Relaxed point defects in SmOF (R-3m)

Each is one defect in a periodic cell, named by the atoms that it adds and removes. Nearby atoms may have rearranged, and its site needn't be the most stable one. Unless it was free, the lattice is the bulk crystal's, which may come from another functional.

I in place of one O atom (F22IO21Sm22, charge +1), loosely relaxed in r2SCAN:
66
Lattice="7.7964 -6.7519 0 -7.7964 -2.2506 6.4669 -1.9491 -7.8772 -6.4669" pbc="T T T"
F 0.266 -9.044 -5.863
I -1.975 -7.872 -4.845
Sm 3.452 -13.171 -4.686
Sm 1.905 -10.031 -4.661
O -0.014 -11.365 -4.087
O 3.841 -11.107 -4.069
O -1.969 -10.08 -2.453
O -5.837 -10.103 -2.351
O 1.883 -10.094 -2.372
O -0.027 -6.75 -2.444
O -3.9 -6.732 -2.427
O -0.023 -13.534 -2.327
O 5.859 -10.124 -2.346
Sm -0.017 -11.246 -1.764
Sm -5.835 -7.871 -1.786
Sm 0.002 -4.502 -1.794
Sm -3.907 -11.271 -1.731
Sm 3.891 -11.213 -1.747
Sm -1.956 -7.872 -1.701
Sm 1.95 -7.873 -1.741
Sm 5.858 -7.889 -1.705
F -5.75 -12.397 -0.751
F 1.95 -12.334 -0.739
F -1.953 -12.222 -0.741
F -3.859 -9.008 -0.719
F -0.035 -8.975 -0.696
F 3.784 -9.05 -0.746
F -1.998 -5.651 -0.727
F 1.919 -5.665 -0.725
F -7.698 -8.939 -0.624
F 0.072 -2.373 -0.632
F -1.955 -14.301 0.629
F 5.707 -8.285 0.61
F -5.629 -7.745 0.636
F -3.888 -11.217 0.743
F 0.025 -11.221 0.712
F -1.939 -7.895 0.68
F 1.933 -7.911 0.721
F -0.056 -4.761 0.655
F -3.89 -4.506 0.716
F 3.675 -4.375 0.663
Sm -7.353 -8.713 1.744
Sm -1.935 -12.309 1.787
Sm -3.789 -9.01 1.816
Sm 0.025 -9.022 1.825
Sm 3.882 -9.036 1.799
Sm -2 -5.745 1.83
Sm 1.869 -5.732 1.806
Sm -5.792 -5.527 1.786
Sm -0.074 -2.774 1.763
O 3.824 -6.755 2.342
O -5.731 -10.058 2.394
O -1.899 -10.099 2.4
O 1.951 -10.108 2.393
O -3.912 -6.776 2.397
O -0.032 -6.813 2.411
O -7.717 -6.632 2.363
O -2.025 -3.551 2.435
O -3.858 -9.018 4.149
O -5.83 -5.611 4.12
O 0.016 -9.022 4.206
O -1.929 -5.7 4.158
Sm -3.914 -6.757 4.704
Sm -5.819 -3.383 4.744
Sm -0.004 -6.77 4.768
F -2.05 -7.888 5.902

I in place of one O atom (F22IO21Sm22, charge -1), loosely relaxed in r2SCAN:
66
Lattice="7.7964 -6.7519 0 -7.7964 -2.2506 6.4669 -1.9491 -7.8772 -6.4669" pbc="T T T"
I -1.96 -7.999 -4.87
Sm 3.535 -13.117 -4.706
Sm 1.913 -9.984 -4.677
O 0.061 -11.19 -4.211
O 3.836 -11.04 -4.041
O -0.031 -6.738 -2.451
O 1.864 -10.066 -2.368
O -2.011 -9.996 -2.382
O -3.866 -6.682 -2.442
O 0.119 -13.517 -2.342
O -5.869 -10.068 -2.328
O 5.878 -10.111 -2.337
Sm -0.099 -11.251 -1.867
Sm -3.86 -11.337 -1.765
Sm -5.787 -7.857 -1.814
Sm 0 -4.487 -1.818
Sm 3.871 -11.18 -1.726
Sm 1.938 -7.863 -1.729
Sm 5.879 -7.869 -1.701
Sm -1.959 -7.838 -1.683
F -5.787 -12.424 -0.768
F -1.92 -12.254 -0.66
F 1.966 -12.325 -0.746
F -3.856 -8.968 -0.696
F -0.037 -8.952 -0.697
F 3.757 -9.011 -0.747
F -2.026 -5.625 -0.729
F 1.923 -5.647 -0.739
F -7.781 -8.741 -0.633
F 0.226 -2.417 -0.58
F 5.674 -5.764 -0.533
F -7.226 -10.892 0.5
F -2.019 -1.799 0.535
F -2.221 -14.337 0.635
F -5.64 -7.754 0.639
F -0.072 -4.824 0.558
F -3.881 -11.193 0.714
F 0.035 -11.229 0.677
F -1.926 -7.876 0.69
F 1.917 -7.869 0.715
F -3.924 -4.491 0.681
F 3.722 -4.363 0.661
Sm -7.372 -8.759 1.715
Sm -1.936 -12.313 1.783
Sm 0.039 -9.057 1.807
Sm -3.777 -8.99 1.805
Sm 3.86 -8.982 1.794
Sm 1.816 -5.636 1.843
Sm -5.776 -5.536 1.751
Sm -1.91 -5.722 1.918
Sm -0.168 -2.937 1.857
O 3.871 -6.71 2.297
O -7.745 -6.642 2.309
O -1.9 -10.109 2.392
O 1.963 -10.115 2.381
O -5.707 -10.007 2.439
O -0.002 -6.934 2.385
O -3.902 -6.774 2.385
O -2.249 -3.55 2.465
O -3.838 -9.033 4.137
O -5.845 -5.612 4.069
O 0.025 -9.023 4.215
O -2.01 -5.791 4.247
Sm -3.95 -6.788 4.704
Sm 0.05 -6.63 4.683
Sm -5.814 -3.374 4.728

I in place of one O atom (F22IO21Sm22, charge -3), loosely relaxed in r2SCAN:
66
Lattice="7.7964 -6.7519 0 -7.7964 -2.2506 6.4669 -1.9491 -7.8772 -6.4669" pbc="T T T"
I -1.846 -7.919 -4.886
Sm 3.535 -13.186 -4.714
Sm 1.922 -10.041 -4.69
O 0.043 -11.195 -4.225
O 3.811 -11.112 -4.009
O 2.173 -7.953 -4.024
O -2.028 -10.004 -2.406
O -0.114 -6.821 -2.36
O -3.876 -6.728 -2.435
O 0.123 -13.503 -2.347
O 5.871 -10.162 -2.315
O -5.874 -10.076 -2.333
O 1.866 -10.104 -2.345
Sm -0.087 -11.245 -1.862
Sm 0.11 -4.557 -1.891
Sm -3.862 -11.374 -1.766
Sm -5.802 -7.871 -1.807
Sm 1.96 -7.797 -1.771
Sm 3.858 -11.202 -1.708
Sm 5.918 -7.919 -1.687
Sm -1.986 -7.869 -1.65
F -5.779 -12.451 -0.766
F 1.958 -12.357 -0.742
F -1.896 -12.233 -0.666
F -3.87 -9.034 -0.696
F -0.057 -9.001 -0.686
F 3.777 -9.026 -0.741
F -2.081 -5.671 -0.657
F -7.769 -8.652 -0.572
F 1.936 -5.662 -0.629
F 0.181 -2.381 -0.582
F 5.646 -5.831 -0.521
F -2.452 -14.278 0.537
F -7.137 -10.845 0.484
F -0.067 -4.765 0.529
F -5.56 -7.753 0.585
F -2.039 -1.691 0.603
F -3.876 -11.237 0.696
F 0.039 -11.236 0.674
F -1.933 -7.921 0.706
F 1.908 -7.908 0.705
F -3.982 -4.476 0.695
F 3.735 -4.4 0.659
Sm -1.992 -12.32 1.8
Sm 0.029 -9.09 1.8
Sm 3.815 -9.011 1.791
Sm -7.201 -8.728 1.85
Sm -5.786 -5.651 1.831
Sm 1.796 -5.622 1.843
Sm -3.838 -8.952 1.887
Sm -1.86 -5.703 1.891
Sm -0.19 -2.882 1.855
O -7.877 -6.624 2.236
O 3.836 -6.735 2.304
O -1.902 -10.127 2.409
O 1.938 -10.133 2.405
O 0.012 -6.948 2.364
O -3.78 -6.698 2.354
O -2.253 -3.537 2.453
O -5.832 -5.492 4.142
O -3.757 -9.086 4.185
O 0.022 -8.993 4.222
O -2.013 -5.811 4.245
Sm -4.019 -6.836 4.652
Sm 0.042 -6.618 4.678
Sm -5.823 -3.335 4.755

I in place of one O atom (F22IO21Sm22, charge -2, atomic moments summing to 0.5 μB), loosely relaxed in r2SCAN:
66
Lattice="7.7964 -6.7519 0 -7.7964 -2.2506 6.4669 -1.9491 -7.8772 -6.4669" pbc="T T T"
I -1.878 -7.942 -4.895
Sm 3.537 -13.147 -4.719
Sm 1.916 -10.017 -4.697
O 0.048 -11.185 -4.226
O 3.822 -11.071 -4.024
O 2.142 -7.883 -4.028
O 0.124 -13.504 -2.363
O 1.866 -10.085 -2.361
O -2.017 -9.995 -2.406
O -0.079 -6.786 -2.405
O -3.871 -6.702 -2.447
O -5.876 -10.064 -2.341
O 5.875 -10.129 -2.334
Sm -0.088 -11.245 -1.871
Sm 0.054 -4.515 -1.869
Sm -3.865 -11.352 -1.774
Sm -5.798 -7.86 -1.818
Sm 1.949 -7.839 -1.758
Sm 3.868 -11.188 -1.722
Sm -1.973 -7.852 -1.677
Sm 5.9 -7.887 -1.704
F -5.784 -12.438 -0.778
F 1.96 -12.338 -0.749
F -1.906 -12.235 -0.676
F -3.862 -9.007 -0.705
F -0.041 -8.974 -0.701
F 3.768 -9.011 -0.748
F 1.931 -5.651 -0.69
F -2.042 -5.637 -0.706
F -7.774 -8.667 -0.592
F 0.209 -2.398 -0.598
F 5.638 -5.805 -0.538
F -7.172 -10.86 0.481
F -0.069 -4.78 0.536
F -2.38 -14.293 0.561
F -5.583 -7.75 0.594
F -2.021 -1.747 0.561
F -3.88 -11.209 0.696
F 0.037 -11.227 0.662
F -1.928 -7.895 0.691
F 1.913 -7.882 0.703
F -3.948 -4.483 0.683
F 3.726 -4.379 0.652
Sm -1.973 -12.311 1.776
Sm 0.033 -9.07 1.789
Sm -3.802 -8.973 1.838
Sm 3.839 -8.993 1.782
Sm -7.264 -8.737 1.794
Sm -5.781 -5.592 1.781
Sm 1.808 -5.625 1.828
Sm -0.177 -2.873 1.838
Sm -1.885 -5.705 1.893
O 3.86 -6.721 2.29
O -7.836 -6.613 2.258
O -1.901 -10.114 2.391
O 1.95 -10.123 2.379
O 0.007 -6.937 2.363
O -3.832 -6.733 2.362
O -2.247 -3.534 2.456
O -3.802 -9.058 4.144
O -5.838 -5.542 4.091
O 0.027 -9.003 4.208
O -2.011 -5.801 4.238
Sm -3.979 -6.809 4.665
Sm 0.05 -6.619 4.671
Sm -5.817 -3.35 4.731

I in place of one O atom (F22IO21Sm22, atomic moments summing to 0.5 μB), loosely relaxed in r2SCAN:
66
Lattice="7.7964 -6.7519 0 -7.7964 -2.2506 6.4669 -1.9491 -7.8772 -6.4669" pbc="T T T"
I -1.964 -7.982 -4.891
Sm 3.547 -13.122 -4.704
Sm 1.906 -9.99 -4.668
O 0.046 -11.23 -4.176
O 3.83 -11.043 -4.037
O 2.1 -7.772 -4.022
O 0.054 -13.501 -2.362
O 1.868 -10.069 -2.359
O -2.009 -10.042 -2.405
O -3.872 -6.693 -2.443
O -0.033 -6.742 -2.45
O -5.868 -10.064 -2.329
O 5.879 -10.115 -2.34
Sm -0.059 -11.233 -1.832
Sm -5.809 -7.844 -1.813
Sm 0.003 -4.493 -1.819
Sm -3.903 -11.301 -1.735
Sm 3.882 -11.185 -1.728
Sm -1.96 -7.851 -1.699
Sm 1.944 -7.858 -1.729
Sm 5.87 -7.878 -1.705
F -5.785 -12.428 -0.768
F 1.954 -12.327 -0.751
F -1.926 -12.251 -0.704
F -3.859 -8.977 -0.713
F -0.04 -8.956 -0.7
F 3.762 -9.012 -0.743
F -2.023 -5.641 -0.728
F 1.933 -5.644 -0.735
F -7.773 -8.732 -0.622
F 0.23 -2.416 -0.577
F -7.233 -10.906 0.504
F -2.015 -1.794 0.542
F -2.248 -14.32 0.63
F -5.627 -7.752 0.638
F -0.073 -4.812 0.577
F -3.885 -11.196 0.717
F 0.031 -11.217 0.682
F -1.928 -7.881 0.684
F 1.917 -7.87 0.723
F -3.914 -4.494 0.692
F 3.725 -4.365 0.669
Sm -7.349 -8.761 1.728
Sm -1.936 -12.307 1.779
Sm -3.776 -8.998 1.81
Sm 0.034 -9.037 1.811
Sm 3.866 -8.994 1.795
Sm 1.845 -5.66 1.819
Sm -5.787 -5.531 1.756
Sm -0.163 -2.899 1.831
Sm -1.952 -5.731 1.884
O 3.867 -6.714 2.299
O -7.745 -6.645 2.307
O -1.893 -10.105 2.394
O 1.959 -10.107 2.38
O -0.013 -6.882 2.402
O -3.902 -6.772 2.386
O -2.2 -3.556 2.479
O -3.837 -9.024 4.139
O -5.838 -5.617 4.068
O 0.026 -9.019 4.214
O -1.973 -5.754 4.212
Sm -3.932 -6.779 4.701
Sm 0.031 -6.697 4.72
Sm -5.816 -3.39 4.727
F -2.106 -7.993 5.915

I in place of one O atom (F22IO21Sm22, charge +1), loosely relaxed in HSE06:
66
Lattice="7.7964 -6.7519 0 -7.7964 -2.2506 6.4669 -1.9491 -7.8772 -6.4669" pbc="T T T"
F 0.305 -9.016 -5.877
I -1.975 -7.881 -4.843
Sm 3.466 -13.166 -4.676
Sm 1.898 -10.023 -4.647
O -0.03 -11.364 -4.083
O 3.828 -11.103 -4.053
O 2.064 -7.796 -4.062
O -1.973 -10.08 -2.46
O -0.026 -6.745 -2.453
O -5.837 -10.098 -2.366
O 1.866 -10.086 -2.386
O 5.862 -10.127 -2.356
O -3.909 -6.721 -2.432
O -0.023 -13.533 -2.34
Sm -0.022 -11.243 -1.781
Sm 3.885 -11.209 -1.755
Sm -5.836 -7.868 -1.799
Sm 1.947 -7.869 -1.752
Sm 0.005 -4.499 -1.807
Sm -3.907 -11.272 -1.739
Sm -1.957 -7.871 -1.703
Sm 5.857 -7.892 -1.714
F -5.737 -12.402 -0.782
F 1.944 -12.325 -0.756
F -1.953 -12.214 -0.762
F 3.767 -9.054 -0.771
F -3.856 -9.004 -0.736
F -0.043 -8.964 -0.709
F -2.001 -5.656 -0.739
F 1.922 -5.667 -0.74
F -7.701 -8.92 -0.633
F 0.094 -2.385 -0.636
F -1.985 -14.287 0.633
F 5.706 -8.338 0.595
F -5.641 -7.751 0.649
F 0.019 -11.221 0.729
F -1.947 -7.897 0.693
F 1.934 -7.908 0.738
F -0.056 -4.756 0.675
F -3.894 -4.504 0.733
F 3.693 -4.371 0.68
F -3.884 -11.21 0.759
Sm -7.361 -8.722 1.748
Sm -1.936 -12.309 1.802
Sm -3.786 -9.014 1.837
Sm 0.027 -9.026 1.847
Sm 3.885 -9.033 1.812
Sm 1.869 -5.734 1.824
Sm -5.79 -5.527 1.803
Sm -0.086 -2.771 1.773
Sm -1.998 -5.754 1.853
O 3.83 -6.742 2.348
O -1.897 -10.099 2.414
O 1.954 -10.111 2.401
O -3.906 -6.778 2.409
O -0.027 -6.821 2.421
O -7.709 -6.641 2.37
O -2.02 -3.563 2.451
O -3.854 -9.019 4.139
O -5.823 -5.611 4.106
O 0.018 -9.026 4.202
O -1.923 -5.714 4.153
Sm -3.909 -6.76 4.696
Sm -5.812 -3.387 4.733
Sm 0.002 -6.77 4.759
F -2.057 -7.906 5.903

I in place of one O atom (F22IO21Sm22, atomic moments summing to 0.5 μB), relaxed in HSE06:
66
Lattice="7.7964 -6.7519 0 -7.7964 -2.2506 6.4669 -1.9491 -7.8772 -6.4669" pbc="T T T"
I -1.951 -7.97 -4.895
Sm 3.534 -13.115 -4.699
Sm 1.899 -9.988 -4.653
O 0.031 -11.232 -4.165
O 3.816 -11.048 -4.026
O 2.099 -7.766 -4.014
O -3.876 -6.693 -2.456
O -0.033 -6.741 -2.462
O 0.051 -13.498 -2.375
O 1.855 -10.064 -2.374
O 5.88 -10.115 -2.352
O -2.01 -10.04 -2.42
O -5.872 -10.062 -2.342
Sm -0.063 -11.233 -1.845
Sm -5.815 -7.845 -1.824
Sm 0.004 -4.493 -1.831
Sm -3.9 -11.302 -1.744
Sm 3.877 -11.186 -1.739
Sm -1.963 -7.852 -1.699
Sm 1.946 -7.861 -1.738
Sm 5.866 -7.874 -1.714
F -5.775 -12.428 -0.796
F 1.954 -12.326 -0.771
F 3.754 -9.02 -0.765
F 1.934 -5.649 -0.759
F -1.926 -12.24 -0.719
F -3.86 -8.975 -0.731
F -0.043 -8.947 -0.709
F -2.024 -5.643 -0.75
F -7.773 -8.719 -0.624
F 5.686 -5.748 -0.55
F 0.231 -2.421 -0.595
F -7.229 -10.917 0.506
F -2.028 -1.786 0.545
F -2.263 -14.303 0.633
F -0.073 -4.802 0.592
F -3.88 -11.191 0.734
F 0.03 -11.219 0.705
F -1.936 -7.883 0.695
F 1.921 -7.872 0.738
F -5.631 -7.756 0.656
F -3.921 -4.497 0.702
F 3.73 -4.361 0.683
Sm -7.344 -8.766 1.732
Sm -1.938 -12.312 1.792
Sm -3.771 -8.998 1.832
Sm 0.037 -9.038 1.834
Sm 3.87 -8.998 1.811
Sm 1.846 -5.664 1.834
Sm -5.783 -5.535 1.773
Sm -0.163 -2.888 1.831
Sm -1.95 -5.738 1.907
O -7.74 -6.657 2.317
O 3.868 -6.709 2.314
O -1.891 -10.107 2.407
O 1.961 -10.112 2.392
O -0.009 -6.885 2.415
O -3.892 -6.773 2.404
O -2.183 -3.558 2.485
O -3.833 -9.022 4.132
O -5.835 -5.62 4.058
O 0.029 -9.028 4.213
O -1.962 -5.761 4.203
Sm -3.923 -6.778 4.696
Sm 0.036 -6.697 4.713
Sm -5.811 -3.395 4.718

I in place of one O atom (F22IO21Sm22, charge -1), loosely relaxed in HSE06:
66
Lattice="7.7964 -6.7519 0 -7.7964 -2.2506 6.4669 -1.9491 -7.8772 -6.4669" pbc="T T T"
I -1.966 -7.986 -4.882
Sm 3.537 -13.124 -4.7
Sm 1.907 -9.979 -4.661
O 0.052 -11.192 -4.202
O 3.821 -11.049 -4.029
O -3.869 -6.684 -2.451
O -0.034 -6.735 -2.461
O 0.126 -13.508 -2.355
O 1.855 -10.06 -2.383
O 5.879 -10.112 -2.351
O -2.014 -9.994 -2.396
O -5.878 -10.062 -2.343
Sm -0.104 -11.251 -1.888
Sm -3.85 -11.348 -1.775
Sm -5.788 -7.859 -1.826
Sm 0.001 -4.486 -1.831
Sm 3.866 -11.183 -1.737
Sm 1.938 -7.866 -1.741
Sm 5.877 -7.866 -1.713
Sm -1.961 -7.84 -1.689
F -5.778 -12.426 -0.794
F 1.972 -12.324 -0.76
F 3.745 -9.019 -0.773
F 1.923 -5.651 -0.762
F -2.025 -5.626 -0.75
F -1.912 -12.24 -0.667
F -3.856 -8.962 -0.709
F -0.039 -8.94 -0.705
F -7.779 -8.72 -0.63
F 0.23 -2.425 -0.601
F 5.654 -5.782 -0.527
F -7.228 -10.905 0.501
F -2.035 -1.801 0.529
F -2.251 -14.314 0.632
F -0.073 -4.81 0.576
F -3.876 -11.189 0.733
F 0.036 -11.23 0.704
F -1.932 -7.876 0.699
F 1.922 -7.872 0.728
F -5.645 -7.758 0.661
F -3.933 -4.49 0.689
F 3.733 -4.359 0.679
Sm -7.371 -8.769 1.725
Sm -1.941 -12.315 1.797
Sm 0.042 -9.061 1.831
Sm -3.772 -8.99 1.827
Sm 3.864 -8.984 1.811
Sm -5.771 -5.538 1.768
Sm -1.9 -5.725 1.947
Sm 1.812 -5.635 1.861
Sm -0.168 -2.913 1.858
O -7.743 -6.656 2.317
O 3.878 -6.708 2.311
O -1.898 -10.11 2.402
O 1.966 -10.119 2.39
O -5.708 -10.002 2.446
O 0.005 -6.938 2.398
O -3.893 -6.774 2.403
O -2.232 -3.551 2.474
O -3.837 -9.03 4.127
O -5.842 -5.619 4.056
O 0.03 -9.037 4.21
O -1.999 -5.804 4.243
Sm -3.943 -6.789 4.697
Sm 0.063 -6.616 4.674
Sm -5.808 -3.384 4.716

I in place of one O atom (F22IO21Sm22, charge -2, atomic moments summing to 0.5 μB), loosely relaxed in HSE06:
66
Lattice="7.7964 -6.7519 0 -7.7964 -2.2506 6.4669 -1.9491 -7.8772 -6.4669" pbc="T T T"
I -1.887 -7.938 -4.906
Sm 3.537 -13.151 -4.714
Sm 1.912 -10.011 -4.681
O 0.037 -11.184 -4.223
O 3.807 -11.08 -4.016
O 2.141 -7.877 -4.026
O -3.872 -6.706 -2.458
O 0.127 -13.495 -2.376
O -5.888 -10.061 -2.354
O 1.852 -10.079 -2.376
O -2.021 -9.99 -2.423
O -0.077 -6.782 -2.419
O 5.873 -10.13 -2.344
Sm -0.1 -11.243 -1.896
Sm 0.058 -4.518 -1.881
Sm -3.851 -11.363 -1.785
Sm -5.8 -7.861 -1.833
Sm 1.951 -7.839 -1.771
Sm 3.859 -11.191 -1.735
Sm -1.973 -7.851 -1.68
Sm 5.896 -7.887 -1.712
F -5.77 -12.44 -0.803
F 1.963 -12.337 -0.771
F 3.757 -9.021 -0.774
F -1.9 -12.223 -0.683
F -3.86 -9.003 -0.727
F -0.047 -8.962 -0.708
F 1.931 -5.655 -0.704
F -2.05 -5.643 -0.724
F -7.769 -8.641 -0.59
F 0.204 -2.405 -0.614
F 5.629 -5.82 -0.526
F -7.167 -10.866 0.471
F -2.391 -14.276 0.566
F -5.582 -7.75 0.606
F -0.074 -4.775 0.552
F -2.039 -1.738 0.564
F -3.869 -11.207 0.711
F 0.037 -11.221 0.686
F -1.937 -7.898 0.696
F 1.918 -7.888 0.716
F -3.965 -4.482 0.686
F 3.739 -4.375 0.67
Sm -1.973 -12.315 1.795
Sm 0.037 -9.072 1.818
Sm 3.841 -8.996 1.801
Sm -7.249 -8.733 1.798
Sm -5.776 -5.594 1.798
Sm 1.803 -5.62 1.843
Sm -0.183 -2.879 1.846
Sm -3.8 -8.972 1.86
Sm -1.875 -5.71 1.925
O 3.862 -6.718 2.302
O -7.83 -6.621 2.269
O -1.899 -10.114 2.404
O 1.952 -10.127 2.389
O 0.014 -6.939 2.377
O -3.823 -6.732 2.379
O -2.239 -3.54 2.46
O -3.8 -9.053 4.138
O -5.833 -5.551 4.083
O 0.032 -9.016 4.208
O -1.999 -5.812 4.237
Sm -3.972 -6.81 4.661
Sm 0.061 -6.604 4.665
Sm -5.812 -3.364 4.719

I in place of one O atom (F22IO21Sm22, charge -3), loosely relaxed in HSE06:
66
Lattice="7.7964 -6.7519 0 -7.7964 -2.2506 6.4669 -1.9491 -7.8772 -6.4669" pbc="T T T"
I -1.85 -7.916 -4.886
Sm 3.546 -13.187 -4.71
Sm 1.914 -10.036 -4.676
O 0.031 -11.196 -4.218
O 3.799 -11.115 -4.002
O 2.158 -7.94 -4.025
O 0.125 -13.497 -2.365
O 1.852 -10.099 -2.363
O -2.028 -10.003 -2.416
O -0.114 -6.814 -2.371
O -3.878 -6.73 -2.446
O 5.864 -10.158 -2.327
O -5.885 -10.07 -2.349
Sm -0.092 -11.244 -1.881
Sm 0.118 -4.555 -1.9
Sm -3.854 -11.385 -1.775
Sm -5.805 -7.871 -1.823
Sm 1.961 -7.791 -1.785
Sm 3.85 -11.2 -1.72
Sm -1.985 -7.869 -1.653
Sm 5.915 -7.915 -1.696
F -5.762 -12.454 -0.787
F 1.958 -12.358 -0.766
F 3.763 -9.032 -0.766
F -1.895 -12.229 -0.679
F -3.871 -9.028 -0.718
F -0.063 -8.992 -0.691
F -2.092 -5.676 -0.668
F -7.764 -8.637 -0.584
F 1.94 -5.659 -0.634
F 0.184 -2.389 -0.596
F 5.643 -5.841 -0.511
F -7.145 -10.866 0.476
F -2.431 -14.27 0.554
F -5.572 -7.759 0.599
F -0.073 -4.763 0.551
F -2.052 -1.7 0.601
F -3.867 -11.234 0.712
F 0.034 -11.232 0.691
F -1.941 -7.926 0.714
F 1.914 -7.909 0.721
F -3.995 -4.471 0.697
F 3.75 -4.396 0.682
Sm -1.989 -12.321 1.819
Sm 0.03 -9.094 1.823
Sm 3.821 -9.016 1.806
Sm -7.221 -8.731 1.846
Sm -5.777 -5.654 1.85
Sm -3.839 -8.947 1.911
Sm -1.856 -5.713 1.919
Sm 1.796 -5.624 1.857
Sm -0.189 -2.87 1.857
O 3.85 -6.729 2.313
O -7.867 -6.626 2.255
O -1.9 -10.127 2.424
O 1.938 -10.131 2.411
O 0.019 -6.95 2.379
O -3.776 -6.7 2.369
O -2.239 -3.544 2.462
O -5.825 -5.497 4.133
O -3.758 -9.081 4.177
O 0.027 -9.007 4.22
O -2 -5.822 4.242
Sm -4.013 -6.836 4.645
Sm 0.052 -6.609 4.673
Sm -5.818 -3.344 4.739
